Relaxed structures: P63/mmc BN(0001) on I4/mmm Ba4As2O(001)

15 cells of BN(0001) on 3 of Ba4As2O(001), with [11-20] along [1-10]; the film is strained by +0.5% and −3.2% in the plane and −0.5% along its normal. The learned potential PET-MAD placed the film on the substrate, for up to three pairs of terminations. DFT then relaxed up to 6 Å on each side of the interface, with the rest of the substrate held and the rest of the film rigid, and the same atoms of each slab alone.

The interface (18 As, 90 B, 36 Ba, 90 N and 9 O atoms), relaxed in r2SCAN+rVV10:
243
Lattice="5.1361 5.1361 0 -10.2722 5.1361 0 0 0 56" pbc="T T F"
Ba 0.001 0.014 6.501
Ba -5.135 5.15 6.501
Ba 0.001 5.15 6.501
As -2.571 2.566 7.233
As 2.565 2.566 7.233
As -2.571 7.702 7.233
O 0.003 0.004 9.065
O -5.133 5.14 9.065
O 0.003 5.14 9.065
Ba -5.139 2.574 9.48
Ba -0.003 2.574 9.48
Ba -7.707 5.139 9.477
Ba -2.571 5.139 9.477
Ba 2.565 5.139 9.477
Ba -5.139 7.71 9.48
As -2.568 2.568 11.97
As 2.568 2.568 11.97
As -2.568 7.704 11.97
Ba 0 0 12.649
Ba -5.136 5.136 12.649
Ba 0 5.136 12.649
Ba -2.568 2.568 15.231
Ba 2.568 2.568 15.231
Ba -2.568 7.704 15.231
As 0 0 15.909
As -5.136 5.136 15.909
As 0 5.136 15.909
Ba -5.136 2.568 18.25
O -2.568 2.568 18.25
Ba 0 2.568 18.25
O 2.568 2.568 18.25
Ba -7.704 5.136 18.25
Ba -2.568 5.136 18.25
Ba 2.568 5.136 18.25
Ba -5.136 7.704 18.25
O -2.568 7.704 18.25
As 0 0 20.592
As -5.136 5.136 20.592
As 0 5.136 20.592
Ba -2.568 2.568 21.27
Ba 2.568 2.568 21.27
Ba -2.568 7.704 21.27
Ba 0 0 23.852
Ba -5.136 5.136 23.852
Ba 0 5.136 23.852
As -2.568 2.568 24.53
As 2.568 2.568 24.53
As -2.568 7.704 24.53
Ba -2.565 5.128 26.923
Ba -5.155 7.711 26.918
Ba 0.023 2.561 26.992
Ba -7.694 5.124 27.012
Ba 2.558 5.166 27.021
Ba -5.142 2.572 27.053
O -0.012 5.13 27.329
O -5.124 5.153 27.306
O -5.134 10.264 27.315
As -2.557 2.598 29.264
As -7.685 7.707 29.256
As -2.6 7.687 29.26
Ba -0.088 5.078 29.904
Ba -5.048 5.252 29.878
Ba -5.122 10.197 29.881
N 0.021 1.107 33.042
N -0.662 3.508 33.045
N 1.049 5.218 33.037
N -1.345 5.9 33.006
B -2.368 6.924 33.025
B 1.403 1.445 33.083
B -1.004 2.128 33.069
N -4.772 2.478 33.115
B -3.391 2.81 33.116
N 1.733 2.819 33.139
B 3.108 3.15 33.072
B -5.796 3.489 33.111
B 0.72 3.833 33.081
B -8.183 4.178 33.079
N -3.059 4.191 33.133
B -1.685 4.522 33.063
N 3.446 4.532 33.07
N -5.458 4.873 33.092
B 4.822 4.864 33.1
B -4.074 5.207 33.127
N -7.855 5.557 33.098
B 2.431 5.556 33.081
B -6.481 5.896 33.109
B 0.031 6.24 33.075
N -3.748 6.584 33.066
N -6.141 7.269 33.097
B -4.765 7.602 33.068
N -2.034 8.297 33.117
N -4.431 8.984 33.053
N -2.375 1.793 33.157
B -0.007 1.087 36.35
N -1.026 2.104 36.349
B 1.705 2.799 36.349
B -0.691 3.482 36.349
N 0.687 3.818 36.346
N -8.215 4.159 36.349
N -1.71 4.5 36.345
B 3.417 4.51 36.349
N 4.796 4.845 36.341
B 1.021 5.196 36.349
N 2.399 5.528 36.348
B -1.377 5.879 36.347
N 0.001 6.214 36.344
B -3.774 6.566 36.348
N -2.396 6.897 36.346
N -4.793 7.584 36.347
B -2.062 8.275 36.348
B -4.457 8.962 36.346
N 1.371 1.42 36.351
B -2.405 1.77 36.351
B -4.801 2.456 36.352
N -3.422 2.789 36.357
N 3.083 3.132 36.353
N -5.819 3.475 36.355
B -3.088 4.167 36.352
B -5.485 4.853 36.356
N -4.107 5.187 36.35
B -7.883 5.538 36.352
N -6.504 5.87 36.354
B -6.171 7.249 36.351
N -0.033 1.119 39.639
B 1.345 1.453 39.64
N -2.43 1.804 39.639
B -1.052 2.138 39.64
N -4.827 2.489 39.639
B -3.449 2.822 39.64
N 1.679 2.831 39.639
B 3.057 3.165 39.64
B -5.846 3.507 39.64
N -0.718 3.516 39.639
B 0.66 3.849 39.64
B -8.242 4.192 39.64
N -3.115 4.201 39.639
B -1.737 4.534 39.64
N 3.391 4.543 39.639
N -5.512 4.885 39.639
B 4.769 4.877 39.64
B -4.134 5.219 39.64
N 0.994 5.228 39.639
N -7.908 5.57 39.639
B 2.372 5.562 39.64
B -6.53 5.904 39.64
N -1.403 5.913 39.639
B -0.025 6.246 39.64
N -3.8 6.597 39.639
B -2.421 6.931 39.64
N -6.196 7.282 39.639
B -4.818 7.616 39.64
N -2.087 8.309 39.639
N -4.484 8.994 39.639
B -0.028 1.123 42.861
N 1.35 1.456 42.862
B -2.425 1.807 42.861
N -1.047 2.141 42.862
B -4.822 2.492 42.861
N -3.444 2.826 42.862
B 1.684 2.834 42.861
N 3.062 3.168 42.862
N -5.84 3.511 42.862
B -0.713 3.519 42.861
N 0.665 3.853 42.862
N -8.237 4.195 42.862
B -3.11 4.204 42.861
N -1.731 4.538 42.862
B 3.396 4.547 42.861
B -5.507 4.889 42.861
N 4.774 4.88 42.862
N -4.128 5.223 42.862
B 0.999 5.231 42.861
B -7.904 5.574 42.861
N 2.377 5.565 42.862
N -6.525 5.907 42.862
B -1.398 5.916 42.861
N -0.019 6.25 42.862
B -3.795 6.601 42.861
N -2.416 6.935 42.862
B -6.192 7.286 42.861
N -4.813 7.619 42.862
B -2.083 8.313 42.861
B -4.48 8.998 42.861
N -0.03 1.116 46.178
B 1.348 1.45 46.178
N -2.427 1.801 46.178
B -1.049 2.135 46.178
N -4.824 2.485 46.178
B -3.445 2.82 46.178
N 1.682 2.828 46.178
B 3.06 3.162 46.178
B -5.842 3.504 46.178
N -0.715 3.513 46.178
B 0.664 3.847 46.178
B -8.239 4.189 46.178
N -3.112 4.197 46.178
B -1.733 4.532 46.178
N 3.394 4.54 46.178
N -5.509 4.882 46.178
B 4.772 4.874 46.178
B -4.13 5.216 46.178
N 0.997 5.225 46.178
N -7.905 5.567 46.178
B 2.376 5.559 46.178
B -6.527 5.901 46.178
N -1.4 5.909 46.178
B -0.021 6.244 46.178
N -3.796 6.594 46.178
B -2.418 6.928 46.178
N -6.193 7.279 46.178
B -4.815 7.613 46.178
N -2.084 8.306 46.178
N -4.481 8.991 46.178
B -0.002 1.102 49.483
N 1.376 1.436 49.482
B -2.399 1.787 49.483
N -1.021 2.121 49.482
B -4.796 2.471 49.483
N -3.418 2.805 49.482
B 1.71 2.814 49.483
N 3.088 3.148 49.482
N -5.815 3.49 49.482
B -0.687 3.499 49.483
N 0.691 3.833 49.482
N -8.211 4.175 49.482
B -3.084 4.184 49.483
N -1.706 4.517 49.482
B 3.422 4.526 49.483
B -5.481 4.868 49.483
N 4.8 4.86 49.482
N -4.103 5.202 49.482
B 1.025 5.211 49.483
N 2.403 5.545 49.482
B -7.877 5.553 49.483
N -6.499 5.887 49.482
B -1.372 5.896 49.483
N 0.006 6.229 49.482
B -3.769 6.58 49.483
N -2.391 6.914 49.482
B -6.165 7.265 49.483
N -4.787 7.599 49.482
B -2.057 8.292 49.483
B -4.453 8.977 49.483

The strained slab of P63/mmc BN(0001) alone (90 B and 90 N atoms), relaxed in r2SCAN+rVV10:
180
Lattice="5.1361 5.1361 0 -10.2722 5.1361 0 0 0 30.24" pbc="T T F"
N -0.035 1.105 6.888
B 1.343 1.44 6.886
N -2.432 1.79 6.888
B -1.054 2.124 6.886
N -4.828 2.476 6.887
B -3.45 2.81 6.886
N 1.677 2.818 6.888
B 3.055 3.152 6.886
B -5.847 3.494 6.885
N -0.72 3.502 6.888
B 0.658 3.836 6.885
B -8.244 4.179 6.886
N -3.116 4.188 6.887
B -1.738 4.521 6.885
N 3.389 4.53 6.888
N -5.514 4.872 6.888
B 4.768 4.863 6.885
B -4.135 5.206 6.886
N 0.992 5.215 6.888
B 2.371 5.548 6.885
N -7.911 5.557 6.888
B -6.532 5.891 6.886
N -1.404 5.9 6.887
B -0.026 6.234 6.885
N -3.802 6.584 6.888
B -2.423 6.918 6.886
N -6.198 7.269 6.887
B -4.82 7.603 6.885
N -2.09 8.296 6.888
N -4.486 8.981 6.888
B -0.035 1.09 10.189
N 1.344 1.423 10.189
B -2.431 1.774 10.189
N -1.053 2.108 10.189
B -4.828 2.459 10.189
N -3.45 2.793 10.189
B 1.677 2.802 10.189
N 3.056 3.135 10.189
N -5.847 3.477 10.189
B -0.72 3.487 10.189
N 0.659 3.82 10.189
N -8.244 4.163 10.189
B -3.117 4.171 10.189
N -1.738 4.505 10.188
B 3.389 4.514 10.189
N 4.768 4.848 10.189
B -5.513 4.856 10.189
N -4.135 5.19 10.189
B 0.993 5.199 10.189
B -7.91 5.541 10.189
N 2.371 5.532 10.189
N -6.532 5.874 10.189
B -1.404 5.884 10.189
N -0.026 6.217 10.189
B -3.802 6.568 10.189
N -2.423 6.902 10.189
B -6.198 7.253 10.189
N -4.82 7.587 10.188
B -2.089 8.28 10.189
B -4.486 8.965 10.189
N -0.032 1.104 13.511
B 1.346 1.438 13.511
N -2.429 1.789 13.511
B -1.051 2.123 13.511
N -4.826 2.474 13.511
B -3.448 2.807 13.511
N 1.68 2.816 13.511
B 3.058 3.15 13.511
B -5.845 3.492 13.511
N -0.717 3.501 13.511
B 0.661 3.835 13.511
B -8.241 4.177 13.511
N -3.114 4.186 13.511
B -1.736 4.519 13.511
N 3.392 4.528 13.511
N -5.511 4.87 13.511
B 4.77 4.862 13.511
B -4.133 5.204 13.511
N 0.995 5.213 13.511
B 2.373 5.547 13.511
N -7.907 5.555 13.511
B -6.529 5.889 13.511
N -1.402 5.898 13.511
B -0.024 6.232 13.511
N -3.799 6.582 13.511
B -2.42 6.916 13.511
N -6.195 7.267 13.511
B -4.817 7.601 13.511
N -2.087 8.294 13.511
N -4.483 8.979 13.511
B -0.027 1.108 16.733
N 1.351 1.441 16.734
B -2.424 1.792 16.733
N -1.046 2.126 16.734
B -4.821 2.477 16.733
N -3.442 2.811 16.734
B 1.685 2.82 16.733
N 3.063 3.153 16.734
N -5.839 3.496 16.734
B -0.712 3.505 16.733
N 0.666 3.838 16.734
N -8.236 4.18 16.734
B -3.109 4.189 16.733
N -1.731 4.523 16.734
B 3.397 4.532 16.733
B -5.506 4.874 16.733
N 4.775 4.865 16.734
N -4.127 5.208 16.734
B 1 5.216 16.733
B -7.903 5.559 16.733
N 2.378 5.55 16.734
N -6.524 5.893 16.734
B -1.397 5.901 16.733
N -0.018 6.235 16.734
B -3.794 6.586 16.733
N -2.415 6.92 16.734
B -6.191 7.271 16.733
N -4.812 7.604 16.734
B -2.082 8.298 16.733
B -4.479 8.983 16.733
B 1.349 1.435 20.05
B -1.048 2.12 20.05
B -3.444 2.805 20.05
B 3.061 3.147 20.05
B -5.841 3.489 20.05
B 0.664 3.832 20.05
B -8.238 4.174 20.05
B -1.732 4.517 20.05
B 4.773 4.859 20.05
B -4.129 5.202 20.05
B 2.377 5.544 20.05
B -6.526 5.886 20.05
B -0.02 6.229 20.05
B -2.417 6.913 20.05
B -4.814 7.598 20.05
N -0.029 1.101 20.05
N -2.426 1.786 20.05
N -4.823 2.471 20.05
N 1.683 2.813 20.05
N -0.714 3.498 20.05
N -3.111 4.183 20.05
N 3.395 4.525 20.05
N -5.508 4.867 20.05
N 0.998 5.21 20.05
N -7.904 5.552 20.05
N -1.399 5.895 20.05
N -3.795 6.579 20.05
N -6.192 7.264 20.05
N -2.083 8.291 20.05
N -4.48 8.976 20.05
B -0.001 1.087 23.355
N 1.377 1.421 23.354
B -2.398 1.772 23.355
N -1.02 2.106 23.354
B -4.795 2.457 23.355
N -3.417 2.791 23.354
B 1.711 2.799 23.355
N 3.089 3.133 23.354
N -5.814 3.475 23.354
B -0.686 3.484 23.355
N 0.692 3.818 23.354
N -8.21 4.16 23.354
B -3.083 4.169 23.355
N -1.705 4.503 23.354
B 3.423 4.511 23.355
N 4.801 4.845 23.354
B -5.48 4.854 23.355
N -4.102 5.187 23.354
B 1.026 5.196 23.355
B -7.876 5.538 23.355
N 2.404 5.53 23.354
N -6.498 5.872 23.354
B -1.371 5.881 23.355
N 0.007 6.215 23.354
B -3.768 6.566 23.355
N -2.389 6.899 23.354
B -6.164 7.25 23.355
N -4.786 7.584 23.354
B -2.056 8.277 23.355
B -4.452 8.962 23.355
